Relaxed structures from a DFT study of the aqueous equilibrium [MoO4]²⁻ + C2H5NO2 ⇌ [MoO3(C2H4NO2)(OH)]²⁻; ligand, in any protonation state: glycinate

They can include metastable forms and fragments. Learned potentials proposed many of the starting structures.

A dissolved species with 12 outer waters (24 H, 1 Mo and 16 O atoms, charge -2, singlet), relaxed in B3LYP-D4 in a continuum of water:
41
pbc="F F F"
Mo -1.1 0.875 0.775
O -1.803 0.577 -0.825
O -2.369 0.753 2.005
O 0.135 -0.349 1.112
O -0.363 2.486 0.817
O -2.644 -2.077 -0.958
H -2.442 -1.116 -1.019
H -1.762 -2.462 -0.737
O 1.411 -1.746 -2.329
H 1.813 -2.183 -3.094
H 0.752 -1.09 -2.694
O -3.614 -1.755 1.632
H -3.338 -1.932 0.7
H -3.274 -0.848 1.802
O -1.814 -3.043 3.231
H -2.507 -2.664 2.631
H -2.283 -3.688 3.782
O -0.424 0.035 -3.124
H 0.008 0.89 -3.361
H -0.93 0.234 -2.298
O -0.073 -2.798 -0.191
H -0.004 -1.983 0.358
H 0.465 -2.579 -0.983
O 2.576 -0.504 -0.124
H 2.302 -0.924 -0.969
H 1.726 -0.418 0.375
O 2.065 2.752 2.187
H 1.176 2.668 1.775
H 2.673 2.536 1.451
O 0.745 2.471 -3.685
H 0.962 2.809 -2.774
H 1.602 2.38 -4.129
O 1.299 3.376 -1.196
H 0.645 3.078 -0.519
H 2.139 2.952 -0.908
O 3.482 2.014 -0.164
H 4.419 2.056 -0.402
H 3.219 1.053 -0.213
O -1.511 -0.467 4.384
H -1.801 0.032 3.588
H -1.558 -1.402 4.091

A dissolved species with 12 outer waters (24 H, 1 Mo and 16 O atoms, charge -2, singlet), relaxed in B3LYP-D4 in a continuum of water:
41
pbc="F F F"
Mo 0.256 -0.501 1.036
O -0.724 -1.614 0.072
O -0.267 -0.585 2.734
O 1.97 -0.933 0.914
O 0.04 1.15 0.444
O -0.273 0.053 -3.746
H 0.711 0.001 -3.706
H -0.59 -0.792 -3.348
O 2.495 -0.093 -3.649
H 2.832 0.013 -2.725
H 2.881 0.648 -4.14
O -3.033 0.086 2.821
H -2.069 -0.081 2.886
H -3.263 -0.293 1.941
O -3.456 -1.087 0.303
H -3.594 -0.376 -0.366
H -2.508 -1.331 0.205
O -3.772 0.951 -1.546
H -2.844 1.281 -1.696
H -4.061 0.616 -2.408
O 2.378 2.599 0.098
H 1.495 2.181 0.233
H 2.853 1.922 -0.428
O 3.403 0.22 -1.086
H 4.336 -0.004 -0.955
H 2.911 -0.271 -0.377
O -1.228 1.823 -1.883
H -0.766 1.589 -1.043
H -0.844 1.212 -2.561
O 3.351 1.102 2.345
H 3.103 1.788 1.689
H 2.987 0.287 1.935
O -1.166 -2.251 -2.505
H -2.128 -2.344 -2.578
H -1.005 -2.034 -1.55
O 1.305 1.131 4.302
H 2.062 1.198 3.679
H 0.687 0.53 3.83
O -1.296 -2.922 3.746
H -2.253 -2.78 3.703
H -0.913 -2.09 3.38

A dissolved species with 12 outer waters (2 C, 29 H, 1 N and 14 O atoms, singlet), relaxed in B3LYP-D4 in a continuum of water:
46
pbc="F F F"
N 0.025 2.273 1.426
C 1.306 1.813 0.846
C 1.249 1.595 -0.667
O 0.208 1.866 -1.303
O 2.317 1.134 -1.173
H 0.116 2.358 2.445
H -0.264 3.215 1.073
H 1.587 0.866 1.328
H 2.086 2.553 1.071
H -0.744 1.579 1.243
O -2.06 3.43 -1.406
H -1.279 2.833 -1.372
H -2.777 2.917 -0.964
O 2.308 -2.668 -3.177
H 2.339 -1.7 -3.393
H 3.213 -2.987 -3.312
O -3.926 1.845 -0.09
H -3.242 1.257 0.323
H -4.351 2.297 0.654
O -0.961 -1.503 -0.833
H -1.408 -2.244 -0.361
H -0.003 -1.709 -0.724
O 0.617 -4.318 1.118
H 1.057 -3.686 0.495
H 0.819 -5.2 0.772
O 2.232 0.02 -3.632
H 2.256 0.478 -2.748
H 2.98 0.386 -4.127
O -0.808 4.849 0.535
H -1.375 4.463 -0.182
H -1.427 5.252 1.163
O -2.525 -1.585 2.88
H -3.417 -1.581 3.263
H -1.927 -1.629 3.643
O 1.652 -2.407 -0.527
H 2.379 -1.844 -0.17
H 1.909 -2.583 -1.466
O 3.714 -0.72 0.21
H 3.275 0.049 -0.239
H 3.762 -0.472 1.145
O -2.018 -3.496 0.819
H -2.205 -2.911 1.582
H -1.116 -3.859 0.987
O -1.904 0.325 0.929
H -2.145 -0.266 1.676
H -1.523 -0.285 0.243

A dissolved species (2 C, 7 H, 1 Mo, 1 N and 7 O atoms, charge -2, singlet), relaxed in B3LYP-D4 in a continuum of water:
18
pbc="F F F"
Mo -1.678 -0.374 -0.684
N 0.592 -0.808 0.024
C 1.698 -0.108 -0.644
C 1.868 1.347 -0.198
O 1.267 1.736 0.85
O 2.647 2.054 -0.883
H 0.715 -1.815 -0.107
H 0.669 -0.65 1.032
H 2.662 -0.608 -0.439
H 1.545 -0.131 -1.732
O -0.93 0.976 -1.524
O -1.553 -1.687 -1.826
O -1.887 -1.487 1.03
O -3.377 0.053 -0.613
O -1.327 1.236 1.171
H -1.112 -1.902 1.429
H -1.448 0.73 1.99
H -0.351 1.437 1.124

A dissolved species (2 C, 7 H, 1 Mo, 1 N and 7 O atoms, charge -2, singlet), relaxed in B3LYP-D4 in a continuum of water:
18
pbc="F F F"
Mo -0.37 -1.617 0.538
N -0.116 0.512 -0.744
C -0.396 1.827 -0.161
C 0.648 2.301 0.854
O 1.671 1.582 1.064
O 0.428 3.409 1.406
H 0.811 0.514 -1.175
H -0.772 0.344 -1.508
H -0.462 2.615 -0.933
H -1.372 1.797 0.345
O -0.357 -3.161 1.316
O -1.377 -0.613 1.533
O 0.601 -2.185 -1.234
O 1.384 -1.057 1.117
O -1.868 -1.838 -0.756
H -1.556 -2.248 -1.577
H 1.559 -2.107 -1.123
H 1.544 -0.075 1.039

A dissolved species (2 C, 7 H, 1 Mo, 1 N and 7 O atoms, charge -2, singlet), relaxed in B3LYP-D4 in a continuum of water:
18
pbc="F F F"
Mo 1.543 -0.601 -0.756
N -0.8 0.284 -0.579
C -1.652 0.014 0.581
C -1.266 0.815 1.829
O -0.443 1.769 1.704
O -1.834 0.488 2.904
H -1.238 -0.112 -1.412
H -0.758 1.293 -0.74
H -2.712 0.254 0.377
H -1.61 -1.057 0.826
O 3.215 -1.018 -0.897
O 0.681 -1.915 -1.504
O 1.815 1.072 0.282
O 1.124 -1.338 1.061
O 1.381 0.597 -2.349
H 1.027 1.427 0.754
H 0.607 -2.155 1.016
H 0.922 0.183 -3.095

A dissolved species with 12 outer waters (2 C, 29 H, 1 Mo, 1 N and 18 O atoms, charge -2, singlet), relaxed in B3LYP-D4 in a continuum of water:
51
pbc="F F F"
Mo -0.287 -0.721 1.448
N -0.175 0.342 -0.899
C -0.595 1.72 -1.155
C 0.217 2.782 -0.423
O -0.238 3.954 -0.418
O 1.321 2.443 0.105
H -0.79 -0.278 -1.428
H 0.762 0.181 -1.274
H -0.534 1.98 -2.229
H -1.647 1.83 -0.869
O -1.718 0.259 1.558
O 1.417 0.189 1.404
O -0.094 -1.414 3.024
O -0.517 -2.137 0.401
H 1.408 1.049 0.881
O 5.09 1.094 0.95
H 4.645 1.96 0.793
H 4.59 0.458 0.4
O 3.738 3.511 0.646
H 4.023 4.049 -0.107
H 2.811 3.236 0.43
O 3.274 -0.688 -0.485
H 3.116 -0.054 -1.201
H 2.607 -0.449 0.201
O 3.5 0.378 3.206
H 4.167 0.634 2.533
H 2.684 0.278 2.665
O -1.167 -4.506 1.51
H -1.547 -5.047 0.802
H -0.901 -3.66 1.067
O -2.973 4.11 -0.26
H -3.151 4.747 0.448
H -1.986 4.087 -0.342
O -2.226 -2.274 -1.76
H -1.689 -2.26 -0.934
H -1.547 -2.241 -2.471
O -3.086 -3.489 3.237
H -2.438 -3.894 2.613
H -3.895 -4.008 3.123
O -0.054 -2.126 -3.546
H 0.075 -1.192 -3.771
H 0.593 -2.303 -2.817
O 1.51 -2.752 -1.387
H 0.803 -2.591 -0.721
H 2.203 -2.099 -1.148
O -3.866 1.516 0.357
H -3.561 2.434 0.173
H -3.112 1.088 0.821
O -3.771 0.053 -2.055
H -3.784 0.554 -1.21
H -3.207 -0.736 -1.889

A dissolved species with 12 outer waters (2 C, 29 H, 1 Mo, 1 N and 18 O atoms, charge -2, singlet), relaxed in B3LYP-D4 in a continuum of water:
51
pbc="F F F"
Mo -0.099 -0.812 1.066
N 0.202 0.235 -1.264
C 0.044 1.669 -1.503
C 1.204 2.518 -0.996
O 1.127 3.762 -1.206
O 2.174 1.954 -0.414
H -0.558 -0.254 -1.737
H 1.066 -0.104 -1.703
H -0.074 1.906 -2.576
H -0.87 2.027 -1.004
O -1.461 0.272 1.024
O 1.652 -0.075 1.184
O -0.157 -1.517 2.678
O -0.325 -2.199 0.008
H 1.883 0.648 0.532
O -2.226 -2.504 -1.951
H -1.493 -2.408 -1.299
H -2.794 -3.205 -1.556
O 1.598 -3.329 -1.551
H 0.889 -2.949 -0.975
H 1.125 -3.849 -2.217
O 3.332 2.999 3.551
H 4.023 3.408 4.092
H 3.602 3.187 2.616
O 4.027 3.434 0.932
H 3.769 4.333 0.633
H 3.391 2.862 0.432
O -2.732 -2.303 3.38
H -1.813 -2.019 3.163
H -2.639 -3.225 3.664
O 0.407 -4.216 2.908
H 0.518 -4.383 3.856
H 0.233 -3.248 2.848
O -0.994 4.93 -2.46
H -0.226 4.488 -2.019
H -0.604 5.672 -2.945
O 2.742 -1.039 -2.584
H 2.559 -1.014 -3.535
H 2.348 -1.89 -2.275
O -4.441 -2.274 1.166
H -3.808 -2.254 1.921
H -4.16 -1.543 0.566
O -3.535 -0.367 -0.681
H -2.802 -0.044 -0.11
H -3.107 -1.058 -1.239
O 2.797 5.668 -0.24
H 3.276 6.037 -0.997
H 2.204 4.971 -0.626
O -3.869 -4.303 -0.569
H -4.083 -3.63 0.13
H -3.323 -4.966 -0.12
